Relaxed surfaces of MoAlTi2Co4 (P4/mmm)

Miller indices refer to the conventional cell with roughly a = 4.2 Å, c = 5.9 Å. A slab's termination, or an adsorbate's site, needn't be the most stable one. Unless it was free, the lattice is the bulk crystal's, which may come from another functional.

A (100) slab (3 Al, 12 Co, 3 Mo and 6 Ti atoms, net moment 12.7 μB), relaxed in r2SCAN with the first 8 atoms held:
24
Lattice="4.1867 0 0 0 5.9158 0 0 0 25.1668" pbc="T T F"
Ti 2.093 0 11.537
Co 0 1.48 11.537
Al 2.093 2.958 11.537
Co 0 4.436 11.537
Mo 0 0 13.63
Co 2.093 1.48 13.63
Ti 0 2.958 13.63
Co 2.093 4.436 13.63
Ti 2.093 0 7.323
Al 2.093 2.958 7.364
Co 0 1.515 7.504
Co 0 4.401 7.504
Mo 0 0 9.403
Co 2.093 1.448 9.43
Ti 0 2.958 9.449
Co 2.093 4.468 9.43
Ti 2.093 0 15.706
Al 2.093 2.958 15.713
Co 0 1.46 15.783
Co 0 4.456 15.783
Co 2.093 1.412 17.658
Co 2.093 4.504 17.658
Mo 0 0 17.874
Ti 0 2.958 17.86

A (112) slab (5 Al, 20 Co, 5 Mo and 10 Ti atoms, net moment 20.1 μB), relaxed in r2SCAN:
40
Lattice="5.9209 0 0 0 8.3698 0 0 0 23.0708" pbc="T T F"
Mo 0 4.229 7.31
Ti 2.96 4.262 7.301
Ti 2.96 8.322 7.378
Al 0 8.356 7.392
Co 1.419 2.16 7.462
Co 4.501 2.16 7.462
Co 1.406 6.226 7.519
Co 4.515 6.226 7.519
Co 1.515 0.009 9.435
Co 4.406 0.009 9.435
Mo 2.96 2.112 9.381
Co 1.467 4.199 9.404
Co 4.454 4.199 9.404
Ti 0 2.099 9.451
Ti 0 6.29 9.486
Al 2.96 6.262 9.464
Co 1.495 2.086 11.513
Co 4.426 2.086 11.513
Al 0 4.178 11.535
Ti 2.96 4.178 11.535
Mo 0 8.363 11.535
Ti 2.96 8.363 11.535
Co 1.495 6.269 11.558
Co 4.426 6.269 11.558
Ti 0 2.066 13.585
Al 2.96 2.094 13.607
Ti 0 6.257 13.62
Co 1.515 8.346 13.636
Co 4.406 8.346 13.636
Co 1.467 4.156 13.667
Co 4.454 4.156 13.667
Mo 2.96 6.244 13.69
Co 1.406 2.129 15.551
Co 4.515 2.129 15.551
Co 1.419 6.196 15.609
Co 4.501 6.196 15.609
Al 0 -0.001 15.679
Ti 2.96 0.033 15.693
Mo 0 4.127 15.761
Ti 2.96 4.094 15.77

A (101) slab (4 Al, 16 Co, 4 Mo and 8 Ti atoms, net moment 16.6 μB), relaxed in r2SCAN with the first 12 atoms held:
32
Lattice="4.1867 0 0 0 7.2474 0 0 0 27.5158" pbc="T T F"
Co 2.093 1.203 11.621
Co 0 4.827 11.622
Mo 0 2.41 12.476
Al 2.093 6.034 12.476
Co 2.093 3.618 13.331
Co 0 7.241 13.33
Ti 2.093 1.201 14.185
Ti 0 4.825 14.185
Co 0 2.409 15.04
Co 2.093 6.031 15.039
Al 2.093 3.615 15.894
Mo 0 7.239 15.894
Ti 0 2.349 7.492
Ti 2.093 6.089 7.515
Co 2.093 3.602 8.312
Co 0 7.234 8.362
Mo 0 4.82 8.92
Al 2.093 1.192 9.072
Co 0 2.39 9.875
Co 2.093 6.041 9.904
Ti 2.093 3.642 10.784
Ti 0 7.226 10.789
Co 2.093 1.196 16.695
Co 0 4.811 16.841
Ti 0 2.394 17.602
Ti 2.093 6.024 17.583
Co 2.093 3.594 18.503
Co 0 7.226 18.509
Al 2.093 1.186 19.202
Mo 0 4.797 19.353
Co 2.093 5.991 19.837
Co 0 2.355 19.895

A (001) slab (2 Al, 8 Co, 2 Mo and 4 Ti atoms, net moment 10.8 μB), relaxed in r2SCAN with the first 8 atoms held:
16
Lattice="4.1867 0 0 0 4.1867 0 0 0 25.0534" pbc="T T F"
Mo 0 0 10.308
Ti 2.093 2.093 10.308
Co 2.093 0 11.788
Co 0 2.093 11.788
Ti 0 0 13.266
Al 2.093 2.093 13.266
Co 2.093 0 14.744
Co 0 2.093 14.744
Ti 0 0 7.42
Al 2.093 2.093 7.41
Co 2.093 0 8.745
Co 0 2.093 8.745
Ti 2.093 2.093 16.233
Mo 0 0 16.322
Co 2.093 0 17.585
Co 0 2.093 17.585

A (113) slab (7 Al, 28 Co, 7 Mo and 14 Ti atoms, net moment 30.1 μB), relaxed in r2SCAN with the first 20 atoms held:
56
Lattice="5.9209 0 0 2.9604 10.6712 0 0 0 25.7786" pbc="T T F"
Co 4.441 9.435 11.042
Co 7.401 9.435 11.042
Mo 2.96 0.816 11.453
Ti 5.921 0.816 11.453
Co 1.48 2.868 11.864
Co 4.441 2.868 11.864
Al 2.96 4.919 12.274
Ti 5.921 4.919 12.274
Co 4.441 6.971 12.683
Co 7.401 6.971 12.683
Mo 2.96 9.023 13.094
Ti 5.921 9.023 13.094
Co 1.48 0.404 13.505
Co 4.441 0.404 13.505
Ti 2.96 2.455 13.915
Al 5.921 2.455 13.915
Co 1.48 4.507 14.324
Co 4.441 4.507 14.324
Ti 2.96 6.559 14.735
Mo 5.921 6.559 14.735
Al 2.96 1.748 7.463
Ti 5.921 1.775 7.464
Co 1.541 3.749 7.924
Co 4.38 3.749 7.924
Mo 2.96 5.794 8.144
Ti 5.921 5.816 8.15
Co 4.366 7.668 8.744
Co 7.475 7.668 8.744
Ti 5.921 9.751 8.948
Al 2.96 9.769 8.98
Co 1.468 1.164 9.366
Co 4.453 1.164 9.366
Mo 5.921 3.298 9.799
Ti 2.96 3.287 9.874
Co 1.5 5.353 10.192
Co 4.421 5.353 10.192
Ti 2.96 7.384 10.676
Al 5.921 7.369 10.652
Co 4.474 8.606 15.154
Co 7.367 8.606 15.154
Al 2.96 0.011 15.521
Ti 2.96 10.666 15.512
Co 1.482 2.033 15.96
Co 4.438 2.033 15.96
Ti 5.921 4.099 16.38
Mo 2.96 4.126 16.482
Co 4.414 6.176 16.709
Co 7.428 6.176 16.709
Al 2.96 8.252 17.17
Ti 5.921 8.3 17.198
Co 4.366 10.33 17.42
Co 7.476 10.33 17.42
Ti 2.96 1.545 17.996
Mo 5.921 1.574 18.004
Co 1.443 3.542 18.286
Co 4.477 3.542 18.286

A (102) slab (10 Al, 40 Co, 10 Mo and 20 Ti atoms, net moment 38.9 μB), relaxed in r2SCAN:
80
Lattice="8.3734 0 0 0 10.2524 0 0 0 26.7802" pbc="T T F"
Mo 0 3.459 7.432
Ti 0 8.415 7.46
Co 0 1.036 7.586
Co 0 5.852 7.713
Ti 2.183 1.756 8.578
Ti 6.19 1.756 8.578
Al 2.096 6.8 8.599
Al 6.277 6.8 8.599
Co 1.861 4.254 8.715
Co 6.513 4.254 8.715
Co 2.019 9.381 8.711
Co 6.354 9.381 8.711
Mo 4.187 10.239 9.578
Mo 0 0.011 9.735
Ti 4.187 5.081 9.652
Co 0 2.57 9.764
Co 4.187 2.557 9.802
Co 0 7.716 9.79
Co 4.187 7.7 9.753
Ti 0 5.135 9.897
Co 2.103 0.867 10.956
Co 6.27 0.867 10.956
Al 2.092 3.402 11.001
Al 6.282 3.402 11.001
Co 2.132 5.976 10.993
Co 6.241 5.976 10.993
Ti 2.116 8.555 10.988
Ti 6.257 8.555 10.988
Co 4.187 4.289 12.136
Mo 4.187 6.837 12.14
Co 4.187 9.428 12.14
Ti 0 1.68 12.204
Ti 4.187 1.694 12.157
Mo 0 6.832 12.213
Co 0 9.389 12.184
Co 0 4.242 12.25
Co 2.086 2.553 13.384
Co 6.288 2.553 13.384
Ti 2.093 5.117 13.39
Ti 6.28 5.117 13.39
Co 2.101 7.682 13.396
Co 6.272 7.682 13.396
Al 2.093 10.244 13.39
Al 6.28 10.244 13.39
Co 4.187 5.993 14.53
Co 0 0.807 14.641
Co 4.187 0.845 14.596
Mo 0 3.397 14.64
Mo 4.187 3.403 14.567
Co 0 5.945 14.644
Ti 0 8.541 14.623
Ti 4.187 8.555 14.576
Ti 2.071 1.68 15.792
Ti 6.303 1.68 15.792
Co 2.054 4.259 15.787
Co 6.319 4.259 15.787
Al 2.095 6.833 15.779
Al 6.278 6.833 15.779
Co 2.083 9.368 15.824
Co 6.29 9.368 15.824
Ti 4.187 5.1 16.884
Co 0 2.535 17.027
Co 4.187 2.519 16.99
Co 0 7.677 16.979
Co 4.187 7.665 17.016
Mo 4.187 10.224 17.045
Ti 0 5.153 17.128
Mo 0 10.248 17.203
Co 2.168 0.853 18.069
Co 6.206 0.853 18.069
Co 2.326 5.981 18.065
Co 6.047 5.981 18.065
Al 2.09 3.435 18.182
Al 6.283 3.435 18.182
Ti 2.004 8.479 18.202
Ti 6.37 8.479 18.202
Co 4.187 4.383 19.067
Co 4.187 9.199 19.194
Ti 4.187 1.819 19.32
Mo 4.187 6.776 19.348
